Relaxed structures: P6422 TaSi2(10-11) on Cmcm ZrSi(001)

3 cells of TaSi2(10-11) on 6 of ZrSi(001), with [01-1-1] along [1-10]; the film is strained by +2.9% and −1.6% in the plane and −0.4% along its normal. The learned potential PET-MAD placed the film on the substrate, for up to three pairs of terminations. DFT then relaxed up to 6 Å on each side of the interface, with the rest of the substrate held and the rest of the film rigid, and the same atoms of each slab alone.

The interface (114 Si, 36 Ta and 42 Zr atoms), relaxed in r2SCAN+rVV10:
192
Lattice="-3.7628 9.9327 0 -9.4071 -4.9663 0 0 0 40.32" pbc="T T F"
Si -9.41 0.625 7.082
Si -5.647 0.625 7.082
Si -1.884 0.625 7.082
Si -11.291 5.591 7.082
Si -7.528 5.591 7.082
Si -3.766 5.591 7.082
Zr -7.527 -1.439 7.272
Zr -3.765 -1.439 7.272
Zr -9.409 3.528 7.272
Zr -5.646 3.528 7.272
Zr -1.883 3.528 7.272
Zr -3.765 8.494 7.272
Zr -9.408 -3.524 8.991
Si -9.408 -0.762 9.032
Si -5.645 -0.762 9.032
Si -1.882 -0.762 9.032
Zr -11.289 1.443 8.991
Zr -7.526 1.443 8.991
Zr -3.763 1.443 8.991
Si -11.289 4.204 9.032
Si -7.526 4.204 9.032
Si -3.763 4.204 9.032
Zr -9.408 6.409 8.991
Zr -5.645 6.409 8.991
Zr -7.526 -1.445 10.896
Zr -3.763 -1.445 10.896
Si -9.409 0.778 10.892
Si -5.646 0.778 10.892
Si -1.883 0.778 10.892
Zr -9.407 3.521 10.896
Zr -5.644 3.521 10.896
Zr -1.881 3.521 10.896
Si -11.29 5.745 10.892
Si -7.528 5.745 10.892
Si -3.765 5.745 10.892
Zr -3.763 8.487 10.896
Zr -9.407 -3.522 12.755
Si -9.407 -0.772 12.755
Si -5.644 -0.772 12.755
Si -1.881 -0.772 12.755
Zr -11.289 1.444 12.755
Zr -7.526 1.444 12.755
Zr -3.763 1.444 12.755
Si -11.289 4.194 12.755
Si -7.526 4.194 12.755
Si -3.763 4.194 12.755
Zr -9.407 6.411 12.755
Zr -5.644 6.411 12.755
Zr -7.515 -1.451 14.623
Zr -3.768 -1.449 14.635
Si -9.403 0.77 14.609
Si -5.649 0.775 14.611
Si -1.88 0.77 14.6
Zr -9.383 3.526 14.646
Zr -1.902 3.538 14.644
Si -11.28 5.73 14.649
Si -3.781 5.711 14.619
Zr -3.758 8.49 14.618
Zr -5.648 3.537 14.663
Si -7.536 5.731 14.653
Zr -11.341 1.411 16.429
Zr -3.756 1.477 16.426
Zr -9.434 -3.554 16.509
Si -9.393 -0.798 16.472
Si -1.895 -0.763 16.48
Si -5.633 -0.737 16.501
Zr -7.52 1.422 16.505
Si -11.24 4.156 16.528
Zr -5.613 6.394 16.506
Si -7.52 4.18 16.595
Si -3.798 4.208 16.616
Zr -9.422 6.409 16.59
Si -9.596 0.706 18.281
Zr -3.767 8.501 18.264
Zr -7.465 -1.384 18.425
Zr -3.738 -1.427 18.427
Si -2.118 0.681 18.431
Si -5.365 0.837 18.429
Zr -1.866 3.44 18.375
Si -7.35 5.743 18.42
Si -11.338 5.614 18.496
Zr -9.41 3.626 18.555
Si -3.696 5.716 18.576
Zr -5.68 3.562 18.687
Si -7.53 1.36 19.278
Si -9.562 -3.377 19.395
Si -9.306 6.718 19.566
Si -5.584 -0.559 20.415
Si -5.14 7.908 20.365
Si -10.008 1.358 20.473
Ta -3.699 1.287 20.724
Si -3.035 3.815 20.77
Si -7.128 5.322 20.817
Si -7.686 -2.804 20.887
Ta -12.424 4.646 20.912
Ta -8.016 2.922 21.123
Ta -3.099 6.362 21.343
Ta -8.045 -0.267 21.425
Ta -7.479 7.886 21.482
Si -1.773 -0.226 21.925
Ta -0.865 2.226 21.924
Ta -9.577 5.539 21.924
Si -6.077 1.37 21.965
Si -10.542 3.125 21.97
Ta -5.304 3.858 22.072
Si -10.58 -0.202 22.374
Si -5.497 6.435 22.422
Si -6.123 -1.86 22.575
Si -4.263 -0.072 23.089
Si -3.373 2.353 23.119
Si -3.689 8.188 23.094
Si -8.43 -4.266 23.201
Si -8.711 1.515 23.168
Si -7.754 4.047 23.309
Si -8.65 -1.779 23.77
Si -3.623 4.841 23.779
Si -7.992 6.497 23.789
Si -1.351 0.81 24.242
Ta -6.719 -0.027 24.298
Ta -11.138 1.629 24.271
Si -5.724 2.44 24.286
Si -10.153 4.102 24.292
Ta -6.101 8.263 24.278
Ta -6.694 -3.294 24.9
Ta -1.676 3.34 24.884
Ta -6.046 4.992 24.932
Si -4.765 -1.595 25.498
Si -9.155 0.061 25.498
Ta -3.864 0.907 25.477
Ta -8.253 2.563 25.477
Ta -12.643 4.218 25.477
Si -4.138 6.683 25.498
Si -9.144 -3.136 25.997
Si -4.127 3.485 25.997
Si -8.517 5.141 25.997
Si -7.305 -1.405 26.595
Si -2.288 5.217 26.595
Si -6.678 6.872 26.595
Si -1.994 -0.626 26.677
Si -6.384 1.03 26.677
Si -10.774 2.685 26.677
Si -2.222 1.893 27.271
Si -6.612 3.548 27.271
Si -11.002 5.204 27.271
Ta -9.722 -1.315 27.791
Si -4.35 -0.501 27.772
Si -8.739 1.155 27.772
Ta -4.705 5.307 27.791
Ta -9.095 6.963 27.791
Si -3.722 7.776 27.772
Ta -0.284 0.39 28.357
Ta -4.674 2.045 28.357
Ta -9.064 3.7 28.357
Si -7.767 -2.896 28.906
Ta -6.842 -0.346 28.949
Ta -11.232 1.31 28.949
Si -2.75 3.726 28.906
Si -7.14 5.381 28.906
Ta -6.215 7.931 28.949
Si -2.749 0.551 29.488
Si -7.139 2.207 29.488
Si -11.529 3.862 29.488
Si -0.92 2.27 30.038
Si -5.311 3.925 30.038
Si -9.7 5.581 30.038
Si -4.988 -1.891 30.125
Si -9.378 -0.235 30.125
Si -4.361 6.386 30.125
Si -5.216 0.621 30.832
Si -9.606 2.277 30.832
Si -4.589 8.899 30.832
Si -7.344 -1.784 31.068
Si -2.327 4.838 31.068
Si -6.717 6.494 31.068
Ta -8.352 -4.195 31.227
Ta -3.334 2.427 31.227
Ta -7.724 4.082 31.227
Ta -3.3 -0.94 31.862
Ta -7.69 0.715 31.862
Ta -12.08 2.371 31.862
Ta -9.835 -1.696 32.335
Ta -4.818 4.926 32.335
Ta -9.208 6.581 32.335
Si -1.478 0.881 32.354
Si -5.868 2.536 32.354
Si -10.258 4.191 32.354
Si -5.717 -0.714 32.945
Si -10.107 0.941 32.945
Si -5.09 7.563 32.945
Si -7.576 -2.311 33.384
Si -2.559 4.311 33.384
Si -6.949 5.966 33.384

The strained slab of P6422 TaSi2(10-11) alone (72 Si and 36 Ta atoms), relaxed in r2SCAN+rVV10:
108
Lattice="-3.7628 9.9327 0 -9.4071 -4.9663 0 0 0 26.88" pbc="T T F"
Si -1.515 0.31 6.596
Si -5.911 1.955 6.597
Si -10.294 3.622 6.596
Si -5.639 -0.543 7.129
Si -10.031 1.119 7.13
Si -5.012 7.74 7.131
Si -7.899 -2.871 7.671
Ta -3.651 1.244 7.695
Ta -8.042 2.9 7.695
Si -2.883 3.749 7.671
Ta -12.431 4.556 7.695
Si -7.273 5.405 7.671
Ta -8.075 -0.335 8.219
Ta -3.059 6.286 8.222
Ta -7.449 7.941 8.221
Ta -0.927 2.159 8.819
Ta -5.317 3.814 8.819
Ta -9.707 5.471 8.82
Si -1.756 -0.352 8.895
Si -6.144 1.304 8.897
Si -10.536 2.96 8.894
Si -6.15 -1.902 9.238
Si -10.539 -0.247 9.236
Si -5.522 6.375 9.237
Si -4.315 -0.138 9.902
Si -8.705 1.518 9.902
Si -3.688 8.139 9.902
Si -8.415 -4.302 10.007
Si -3.397 2.32 10.008
Si -7.788 3.976 10.008
Si -8.64 -1.81 10.548
Si -3.624 4.811 10.549
Si -8.013 6.467 10.549
Ta -6.73 -0.089 11.098
Si -1.364 0.766 11.114
Ta -11.12 1.565 11.098
Si -5.754 2.422 11.114
Si -10.144 4.076 11.114
Ta -6.103 8.187 11.098
Ta -6.694 -3.322 11.692
Ta -1.676 3.3 11.692
Ta -6.066 4.955 11.693
Si -4.77 -1.635 12.305
Si -9.16 0.021 12.305
Ta -3.869 0.867 12.283
Ta -8.259 2.522 12.283
Ta -12.649 4.178 12.283
Si -4.143 6.642 12.305
Si -9.15 -3.177 12.803
Si -4.133 3.445 12.803
Si -8.523 5.101 12.803
Si -7.311 -1.445 13.401
Si -2.294 5.177 13.401
Si -6.684 6.832 13.401
Si -2 -0.666 13.483
Si -6.39 0.99 13.483
Si -10.78 2.645 13.483
Si -2.228 1.852 14.078
Si -6.618 3.508 14.078
Si -11.008 5.163 14.078
Ta -9.728 -1.355 14.597
Si -4.355 -0.541 14.579
Si -8.745 1.114 14.579
Ta -4.711 5.267 14.597
Ta -9.101 6.922 14.597
Si -3.728 7.736 14.579
Ta -0.29 0.349 15.164
Ta -4.68 2.005 15.164
Ta -9.07 3.66 15.164
Si -7.773 -2.936 15.712
Si -2.755 3.686 15.712
Si -7.145 5.341 15.712
Ta -6.848 -0.386 15.755
Ta -11.238 1.269 15.755
Ta -6.22 7.891 15.755
Si -2.754 0.511 16.295
Si -7.144 2.166 16.295
Si -11.534 3.822 16.295
Si -0.926 2.23 16.844
Si -5.316 3.885 16.844
Si -9.706 5.541 16.844
Si -4.993 -1.931 16.931
Si -9.383 -0.276 16.931
Si -4.366 6.346 16.931
Si -5.222 0.581 17.639
Si -9.612 2.236 17.639
Si -4.595 8.858 17.639
Si -7.35 -1.824 17.874
Si -2.333 4.798 17.874
Si -6.723 6.453 17.874
Ta -8.357 -4.235 18.033
Ta -3.34 2.386 18.033
Ta -7.73 4.042 18.033
Ta -3.305 -0.981 18.668
Ta -7.695 0.675 18.668
Ta -12.085 2.33 18.668
Ta -9.841 -1.736 19.141
Ta -4.824 4.886 19.141
Ta -9.214 6.541 19.141
Si -1.483 0.84 19.16
Si -5.873 2.496 19.16
Si -10.263 4.151 19.16
Si -5.722 -0.755 19.751
Si -10.112 0.901 19.751
Si -5.095 7.523 19.751
Si -7.581 -2.352 20.19
Si -2.564 4.27 20.19
Si -6.954 5.926 20.19

The interface (114 Si, 36 Ta and 42 Zr atoms), relaxed in r2SCAN+rVV10:
192
Lattice="-3.7628 9.9327 0 -9.4071 -4.9663 0 0 0 40.32" pbc="T T F"
Si -9.41 0.625 7.184
Si -5.647 0.625 7.184
Si -1.884 0.625 7.184
Si -11.291 5.591 7.184
Si -7.528 5.591 7.184
Si -3.766 5.591 7.184
Zr -7.527 -1.439 7.374
Zr -3.765 -1.439 7.374
Zr -9.409 3.528 7.374
Zr -5.646 3.528 7.374
Zr -1.883 3.528 7.374
Zr -3.765 8.494 7.374
Zr -9.408 -3.524 9.093
Si -9.408 -0.762 9.134
Si -5.645 -0.762 9.134
Si -1.882 -0.762 9.134
Zr -11.289 1.443 9.093
Zr -7.526 1.443 9.093
Zr -3.763 1.443 9.093
Si -11.289 4.204 9.134
Si -7.526 4.204 9.134
Si -3.763 4.204 9.134
Zr -9.408 6.409 9.093
Zr -5.645 6.409 9.093
Zr -7.526 -1.445 10.999
Zr -3.763 -1.445 10.999
Si -9.409 0.778 10.995
Si -5.646 0.778 10.995
Si -1.883 0.778 10.995
Zr -9.407 3.521 10.999
Zr -5.644 3.521 10.999
Zr -1.881 3.521 10.999
Si -11.29 5.745 10.995
Si -7.528 5.745 10.995
Si -3.765 5.745 10.995
Zr -3.763 8.487 10.999
Zr -9.407 -3.522 12.857
Si -9.407 -0.772 12.857
Si -5.644 -0.772 12.857
Si -1.881 -0.772 12.857
Zr -11.289 1.444 12.857
Zr -7.526 1.444 12.857
Zr -3.763 1.444 12.857
Si -11.289 4.194 12.857
Si -7.526 4.194 12.857
Si -3.763 4.194 12.857
Zr -9.407 6.411 12.857
Zr -5.644 6.411 12.857
Zr -7.501 -1.442 14.718
Si -9.432 0.793 14.711
Si -5.65 0.769 14.73
Zr -9.423 3.542 14.73
Zr -5.646 3.524 14.696
Zr -1.896 3.511 14.701
Si -11.283 5.729 14.733
Si -7.505 5.757 14.745
Si -3.78 5.753 14.732
Zr -3.773 8.485 14.747
Zr -3.74 -1.436 14.754
Si -1.857 0.744 14.752
Si -9.401 -0.748 16.512
Zr -9.361 -3.546 16.614
Si -5.595 -0.753 16.641
Zr -11.32 1.421 16.616
Zr -7.556 1.431 16.576
Zr -3.763 1.438 16.56
Si -11.341 4.206 16.642
Si -7.504 4.188 16.574
Si -3.79 4.245 16.562
Zr -9.431 6.416 16.614
Si -1.856 -0.818 16.709
Zr -5.591 6.399 16.698
Zr -1.891 3.429 18.197
Zr -9.423 3.419 18.294
Zr -7.578 -1.313 18.388
Zr -5.632 3.632 18.421
Si -1.964 0.741 18.487
Si -5.663 0.916 18.489
Si -7.611 5.757 18.465
Si -9.495 0.651 18.643
Zr -3.744 -1.35 18.732
Zr -3.694 8.64 18.727
Si -10.955 5.651 18.818
Si -3.576 5.743 19.01
Si -9.247 -3.233 19.487
Si -3.634 2.607 20.113
Si -7.85 4.129 20.231
Ta -5.968 5.941 20.527
Si -5.858 -0.079 20.582
Si -10.207 1.864 20.603
Ta -6.675 -2.529 20.771
Ta -11.037 -0.607 20.759
Si -5.398 8.403 20.772
Ta -1.728 1.017 21.096
Ta -10.42 4.334 21.14
Ta -6.042 2.594 21.216
Si -4.134 4.358 21.741
Si -8.453 5.979 21.743
Ta -3.24 6.803 21.694
Si -9.114 -2.3 21.769
Ta -8.292 0.178 21.779
Ta -3.967 -1.473 21.861
Si -12.902 4.428 22.138
Si -4.125 1.103 22.155
Si -8.515 2.74 22.231
Si -7.349 -3.816 22.882
Si -2.288 2.844 22.88
Si -6.657 4.514 22.861
Si -5.779 6.947 22.948
Si -6.42 -1.337 23.016
Si -10.777 0.376 23.018
Si -2.238 -0.493 23.548
Si -6.623 1.157 23.532
Si -11.018 2.849 23.51
Ta -9.743 -3.721 24.035
Ta -4.714 2.922 24.038
Ta -9.087 4.574 24.046
Si -3.737 5.405 24.027
Si -8.767 -1.222 24.056
Si -8.127 7.036 24.075
Ta -4.048 7.942 24.638
Ta -4.674 -0.343 24.662
Ta -9.055 1.328 24.663
Si -2.757 1.364 25.236
Si -7.132 3.017 25.238
Ta -1.852 3.86 25.249
Si -11.528 4.663 25.237
Ta -6.232 5.505 25.244
Ta -6.883 -2.774 25.256
Si -7.129 -0.184 25.754
Si -11.519 1.471 25.754
Si -6.502 8.093 25.754
Si -9.386 -2.64 26.434
Si -0.9 -0.108 26.352
Si -5.29 1.547 26.352
Si -9.68 3.203 26.352
Si -4.369 3.982 26.434
Si -8.759 5.637 26.434
Si -5.224 -1.777 27.029
Si -9.614 -0.122 27.029
Si -4.597 6.5 27.029
Ta -3.317 -0.018 27.548
Ta -7.707 1.637 27.548
Si -2.335 2.451 27.53
Ta -12.097 3.293 27.548
Si -6.724 4.107 27.53
Si -11.115 5.762 27.53
Ta -7.678 -1.624 28.129
Ta -2.661 4.997 28.129
Ta -7.051 6.653 28.129
Si -5.745 0.077 28.702
Ta -0.464 0.922 28.695
Si -10.135 1.732 28.702
Ta -4.854 2.578 28.695
Ta -9.244 4.233 28.695
Si -5.118 8.354 28.702
Si -10.127 -1.507 29.232
Si -5.11 5.115 29.232
Si -9.5 6.771 29.232
Si -3.918 -1.394 29.82
Si -8.307 0.261 29.82
Si -3.29 6.883 29.82
Si -3.001 1.045 29.911
Si -7.391 2.701 29.911
Si -11.781 4.356 29.911
Si -8.261 -3.064 30.534
Si -3.244 3.557 30.534
Si -7.634 5.213 30.534
Ta -6.339 -1.302 30.901
Ta -10.729 0.353 30.901
Ta -5.712 6.975 30.901
Si -0.981 -0.493 31.025
Si -5.371 1.163 31.025
Si -9.761 2.818 31.025
Ta -1.281 2.088 31.612
Ta -5.671 3.744 31.612
Ta -10.061 5.399 31.612
Si -8.76 -1.212 32.217
Ta -3.466 -0.392 32.158
Ta -7.856 1.264 32.158
Ta -12.246 2.919 32.158
Si -3.743 5.41 32.217
Si -8.133 7.066 32.217
Si -8.746 -4.424 32.673
Si -3.729 2.198 32.673
Si -8.119 3.853 32.673
Si -6.815 -2.482 33.252
Si -5.875 -0.186 33.253
Si -10.265 1.469 33.253
Si -1.798 4.14 33.252
Si -6.188 5.795 33.252
Si -5.248 8.091 33.253

The strained slab of P6422 TaSi2(10-11) alone (72 Si and 36 Ta atoms), relaxed in r2SCAN+rVV10:
108
Lattice="-3.7628 9.9327 0 -9.4071 -4.9663 0 0 0 26.88" pbc="T T F"
Si -8.571 -4.094 6.841
Si -3.554 2.527 6.841
Si -7.944 4.183 6.841
Ta -6.672 -2.34 7.43
Si -5.869 0.12 7.36
Si -10.259 1.775 7.36
Ta -1.655 4.282 7.43
Ta -6.045 5.937 7.43
Si -5.242 8.397 7.36
Ta -1.651 1.012 7.951
Ta -6.041 2.668 7.951
Ta -10.431 4.323 7.951
Si -9.126 -2.254 8.341
Si -4.109 4.368 8.341
Si -8.499 6.024 8.341
Ta -3.895 -1.454 8.508
Ta -8.285 0.201 8.508
Ta -3.268 6.823 8.508
Si -4.092 1.141 8.874
Si -8.482 2.797 8.874
Si -12.872 4.452 8.874
Si -7.314 -3.735 9.598
Si -2.297 2.887 9.598
Si -6.687 4.543 9.598
Si -6.387 -1.306 9.713
Si -10.777 0.35 9.713
Si -5.76 6.972 9.713
Si -2.226 -0.468 10.247
Si -6.616 1.188 10.247
Si -11.006 2.843 10.247
Si -8.742 -1.216 10.745
Si -3.725 5.406 10.745
Si -8.115 7.061 10.745
Ta -9.728 -3.691 10.754
Ta -4.711 2.931 10.754
Ta -9.101 4.586 10.754
Ta -4.662 -0.323 11.386
Ta -9.052 1.333 11.386
Ta -4.034 7.955 11.386
Ta -6.862 -2.752 11.977
Si -2.743 1.376 11.959
Si -7.133 3.031 11.959
Ta -1.844 3.87 11.977
Si -11.523 4.687 11.959
Ta -6.234 5.525 11.977
Si -7.119 -0.17 12.477
Si -11.509 1.486 12.477
Si -6.492 8.107 12.477
Si -0.89 -0.094 13.075
Si -5.28 1.562 13.075
Si -9.67 3.217 13.075
Si -9.377 -2.625 13.158
Si -4.359 3.996 13.158
Si -8.749 5.652 13.158
Si -5.214 -1.763 13.752
Si -9.604 -0.107 13.752
Si -4.587 6.515 13.752
Ta -3.307 -0.003 14.271
Ta -7.697 1.652 14.271
Si -2.325 2.466 14.253
Ta -12.087 3.307 14.271
Si -6.715 4.121 14.253
Si -11.105 5.777 14.253
Ta -7.668 -1.61 14.852
Ta -2.651 5.012 14.852
Ta -7.041 6.667 14.852
Si -5.735 0.091 15.425
Ta -0.454 0.937 15.419
Si -10.125 1.747 15.425
Ta -4.844 2.592 15.419
Ta -9.234 4.248 15.419
Si -5.108 8.369 15.425
Si -10.117 -1.492 15.955
Si -5.1 5.13 15.955
Si -9.49 6.785 15.955
Si -3.908 -1.38 16.543
Si -8.298 0.276 16.543
Si -3.281 6.897 16.543
Si -2.991 1.06 16.634
Si -7.381 2.715 16.634
Si -11.771 4.371 16.634
Si -8.251 -3.05 17.257
Si -3.234 3.572 17.257
Si -7.624 5.227 17.257
Ta -6.329 -1.288 17.625
Ta -10.719 0.368 17.625
Ta -5.702 6.99 17.625
Si -0.971 -0.478 17.748
Si -5.361 1.177 17.748
Si -9.751 2.833 17.748
Ta -1.271 2.103 18.335
Ta -5.661 3.758 18.335
Ta -10.051 5.414 18.335
Si -8.751 -1.197 18.94
Ta -3.456 -0.377 18.881
Ta -7.846 1.278 18.881
Ta -12.236 2.934 18.881
Si -3.733 5.425 18.94
Si -8.123 7.08 18.94
Si -8.736 -4.409 19.396
Si -3.719 2.213 19.396
Si -8.109 3.868 19.396
Si -6.805 -2.467 19.975
Si -5.865 -0.171 19.976
Si -10.255 1.484 19.976
Si -1.788 4.155 19.975
Si -6.178 5.81 19.975
Si -5.238 8.106 19.976

The interface (114 Si, 36 Ta and 42 Zr atoms), relaxed in r2SCAN+rVV10:
192
Lattice="-3.7628 9.9327 0 -9.4071 -4.9663 0 0 0 40.32" pbc="T T F"
Si -9.41 0.625 7.162
Si -5.647 0.625 7.162
Si -1.884 0.625 7.162
Si -11.291 5.591 7.162
Si -7.528 5.591 7.162
Si -3.766 5.591 7.162
Zr -7.527 -1.439 7.351
Zr -3.765 -1.439 7.351
Zr -9.409 3.528 7.351
Zr -5.646 3.528 7.351
Zr -1.883 3.528 7.351
Zr -3.765 8.494 7.351
Zr -9.408 -3.524 9.071
Si -9.408 -0.762 9.112
Si -5.645 -0.762 9.112
Si -1.882 -0.762 9.112
Zr -11.289 1.443 9.071
Zr -7.526 1.443 9.071
Zr -3.763 1.443 9.071
Si -11.289 4.204 9.112
Si -7.526 4.204 9.112
Si -3.763 4.204 9.112
Zr -9.408 6.409 9.071
Zr -5.645 6.409 9.071
Zr -7.526 -1.445 10.976
Zr -3.763 -1.445 10.976
Si -9.409 0.778 10.972
Si -5.646 0.778 10.972
Si -1.883 0.778 10.972
Zr -9.407 3.521 10.976
Zr -5.644 3.521 10.976
Zr -1.881 3.521 10.976
Si -11.29 5.745 10.972
Si -7.528 5.745 10.972
Si -3.765 5.745 10.972
Zr -3.763 8.487 10.976
Zr -9.407 -3.522 12.835
Si -9.407 -0.772 12.835
Si -5.644 -0.772 12.835
Si -1.881 -0.772 12.835
Zr -11.289 1.444 12.835
Zr -7.526 1.444 12.835
Zr -3.763 1.444 12.835
Si -11.289 4.194 12.835
Si -7.526 4.194 12.835
Si -3.763 4.194 12.835
Zr -9.407 6.411 12.835
Zr -5.644 6.411 12.835
Zr -7.54 -1.435 14.73
Zr -3.746 -1.428 14.734
Si -9.42 0.756 14.702
Si -5.632 0.766 14.715
Si -1.851 0.754 14.73
Zr -9.427 3.519 14.682
Zr -5.641 3.531 14.701
Zr -1.877 3.522 14.723
Si -11.329 5.747 14.695
Si -7.537 5.739 14.667
Si -3.753 5.732 14.707
Zr -3.755 8.485 14.728
Si -7.589 4.172 16.531
Zr -9.435 6.415 16.474
Zr -5.677 6.414 16.515
Si -9.422 -0.792 16.645
Si -5.658 -0.784 16.629
Zr -11.291 1.421 16.597
Zr -7.546 1.431 16.556
Zr -3.701 1.431 16.563
Si -11.25 4.223 16.568
Si -3.733 4.191 16.592
Zr -9.413 -3.543 16.671
Si -1.845 -0.746 16.666
Zr -5.693 3.654 18.342
Si -7.594 5.731 18.306
Si -5.641 0.901 18.378
Si -9.238 0.709 18.523
Zr -9.409 3.486 18.492
Si -11.095 5.7 18.494
Si -3.96 5.773 18.495
Zr -3.765 -1.495 18.575
Zr -3.563 8.603 18.556
Zr -7.575 -1.476 18.7
Zr -1.97 3.616 18.65
Si -2.114 0.754 18.785
Si -11.246 1.432 19.482
Si -9.41 -3.545 19.664
Si -5.297 7.733 20.141
Si -4.557 2.296 20.238
Si -5.504 -0.26 20.331
Si -8.479 5.023 20.377
Si -5.466 -2.639 20.608
Si -4.787 5.255 20.721
Si -9.624 -1.207 20.796
Si -3.136 -0.426 21.143
Ta -11.022 5.371 21.145
Ta -2.193 2.002 21.315
Si -11.891 2.877 21.292
Si -7.577 1.228 21.357
Ta -6.66 3.598 21.384
Ta -2.26 5.235 21.828
Ta -7.275 -1.282 21.948
Ta -6.766 6.827 21.857
Si -9.189 -3.079 22.384
Ta -9.462 2.759 22.445
Ta -4.434 9.325 22.367
Ta -5.054 1.066 22.488
Si -4.16 3.552 22.463
Si -8.655 5.185 22.68
Si -4.804 -1.506 22.911
Si -9.245 0.207 22.884
Si -4.217 6.777 22.853
Si -1.629 3.378 23.539
Si -6.029 5.012 23.549
Si -6.686 -3.209 23.552
Si -2.538 0.933 23.615
Si -11.347 4.268 23.59
Si -6.951 2.578 23.678
Si -6.741 0.097 24.24
Si -11.118 1.757 24.19
Si -6.103 8.354 24.16
Si -9.626 -4.135 24.703
Ta -8.636 -1.648 24.716
Ta -3.61 4.98 24.703
Ta -8.016 6.62 24.741
Si -4.584 2.499 24.755
Si -9.002 4.115 24.804
Ta -4.274 -0.053 25.317
Ta -8.686 1.601 25.334
Ta -3.661 8.222 25.293
Si -6.211 -1.745 25.935
Si -10.601 -0.09 25.935
Ta -2.096 2.375 25.913
Ta -6.486 4.03 25.913
Ta -10.876 5.686 25.913
Si -5.584 6.532 25.935
Si -1.832 -0.204 26.433
Si -6.222 1.452 26.433
Si -10.612 3.107 26.433
Si -3.671 -1.935 27.031
Si -8.061 -0.28 27.031
Si -3.044 6.342 27.031
Si -8.982 -2.714 27.113
Si -3.965 3.908 27.113
Si -8.355 5.563 27.113
Si -3.737 1.389 27.708
Si -8.127 3.045 27.708
Si -12.517 4.7 27.708
Si -6.622 -2.84 28.198
Ta -5.646 -0.375 28.187
Ta -10.036 1.28 28.187
Si -1.605 3.782 28.198
Si -5.995 5.438 28.198
Ta -5.019 7.902 28.187
Ta -1.29 1.237 28.776
Ta -5.68 2.893 28.776
Ta -10.07 4.548 28.776
Ta -8.511 -1.33 29.393
Si -3.218 -0.475 29.367
Si -7.608 1.181 29.367
Si -11.998 2.836 29.367
Ta -3.494 5.292 29.393
Ta -7.884 6.948 29.393
Si -8.228 -3.876 29.895
Si -3.211 2.745 29.895
Si -7.601 4.401 29.895
Si -5.044 1.026 30.424
Si -9.434 2.682 30.424
Si -4.417 9.304 30.424
Si -5.969 -1.438 30.532
Si -10.359 0.217 30.532
Si -5.342 6.839 30.532
Si -10.145 -2.286 31.287
Si -5.128 4.336 31.287
Si -9.518 5.992 31.287
Ta -2.626 0.881 31.623
Ta -7.016 2.537 31.623
Ta -11.406 4.192 31.623
Si -3.609 -1.516 31.747
Si -7.999 0.139 31.747
Si -2.982 6.761 31.747
Ta -7.689 -2.408 32.234
Ta -2.672 4.214 32.234
Ta -7.062 5.869 32.234
Ta -5.523 0.048 32.669
Ta -9.913 1.704 32.669
Ta -4.896 8.325 32.669
Si -9.498 -4.222 32.783
Si -4.481 2.4 32.783
Si -8.87 4.055 32.783
Si -5.245 -2.475 33.281
Si -9.635 -0.82 33.281
Si -4.618 5.802 33.281

The strained slab of P6422 TaSi2(10-11) alone (72 Si and 36 Ta atoms), relaxed in r2SCAN+rVV10:
108
Lattice="-3.7628 9.9327 0 -9.4071 -4.9663 0 0 0 26.88" pbc="T T F"
Si -6.037 0.359 6.783
Si -10.423 2.002 6.785
Si -5.408 8.628 6.784
Si -0.234 0.616 6.86
Si -4.621 2.276 6.86
Si -9.015 3.925 6.861
Si -9.761 -1.368 7.49
Si -4.743 5.252 7.489
Si -9.134 6.908 7.49
Ta -2.271 1.884 8.039
Ta -6.662 3.538 8.039
Ta -11.052 5.195 8.039
Si -3.292 -0.479 8.187
Si -7.684 1.177 8.186
Si -12.071 2.832 8.186
Ta -7.301 -1.391 8.531
Ta -2.284 5.23 8.531
Ta -6.674 6.885 8.531
Si -9.204 -3.136 9.136
Si -4.186 3.486 9.137
Si -8.577 5.141 9.136
Ta -5.101 1.019 9.287
Ta -9.491 2.674 9.289
Ta -4.473 9.296 9.288
Si -4.894 -1.6 9.617
Si -9.285 0.055 9.618
Si -4.267 6.677 9.617
Si -6.703 -3.307 10.262
Si -1.686 3.315 10.262
Si -6.076 4.971 10.262
Si -2.594 0.887 10.402
Si -6.984 2.543 10.402
Si -11.374 4.199 10.402
Si -6.785 0.029 10.959
Si -11.175 1.684 10.96
Si -6.158 8.306 10.959
Si -9.653 -4.168 11.486
Ta -8.676 -1.706 11.473
Si -4.636 2.453 11.486
Si -9.026 4.109 11.486
Ta -3.659 4.915 11.473
Ta -8.049 6.571 11.473
Ta -4.329 -0.101 12.086
Ta -8.719 1.555 12.086
Ta -3.702 8.176 12.086
Si -6.244 -1.791 12.696
Si -10.634 -0.135 12.696
Ta -2.128 2.329 12.675
Ta -6.518 3.985 12.675
Ta -10.908 5.64 12.675
Si -5.617 6.486 12.696
Si -1.864 -0.249 13.194
Si -6.254 1.406 13.194
Si -10.644 3.062 13.194
Si -8.093 -0.325 13.792
Si -3.076 6.297 13.792
Si -7.466 7.952 13.792
Si -9.014 -2.76 13.874
Si -3.997 3.862 13.874
Si -8.387 5.518 13.874
Si -3.769 1.344 14.469
Si -8.159 2.999 14.469
Si -12.549 4.655 14.469
Ta -5.678 -0.42 14.948
Ta -10.068 1.235 14.948
Ta -5.051 7.857 14.948
Si -6.654 -2.885 14.959
Si -1.637 3.737 14.959
Si -6.027 5.392 14.959
Ta -1.323 1.192 15.537
Ta -5.713 2.848 15.537
Ta -10.103 4.503 15.537
Si -3.25 -0.52 16.128
Si -7.64 1.135 16.128
Si -12.03 2.791 16.128
Ta -8.543 -1.375 16.154
Ta -3.526 5.247 16.154
Ta -7.916 6.902 16.154
Si -8.26 -3.922 16.656
Si -3.243 2.7 16.656
Si -7.633 4.356 16.656
Si -5.076 0.981 17.185
Si -9.466 2.636 17.185
Si -4.449 9.258 17.185
Si -6.001 -1.484 17.293
Si -10.391 0.172 17.293
Si -5.374 6.793 17.293
Si -10.177 -2.331 18.048
Si -5.16 4.291 18.048
Si -9.55 5.946 18.048
Ta -2.658 0.836 18.384
Ta -7.048 2.491 18.384
Ta -11.438 4.146 18.384
Si -3.641 -1.562 18.508
Si -8.031 0.094 18.508
Si -3.014 6.715 18.508
Ta -7.721 -2.453 18.995
Ta -2.704 4.168 18.995
Ta -7.094 5.824 18.995
Ta -5.555 0.003 19.43
Ta -9.945 1.658 19.43
Ta -4.928 8.28 19.43
Si -9.53 -4.268 19.544
Si -4.513 2.354 19.544
Si -8.903 4.01 19.544
Si -5.277 -2.521 20.042
Si -9.667 -0.865 20.042
Si -4.65 5.757 20.042
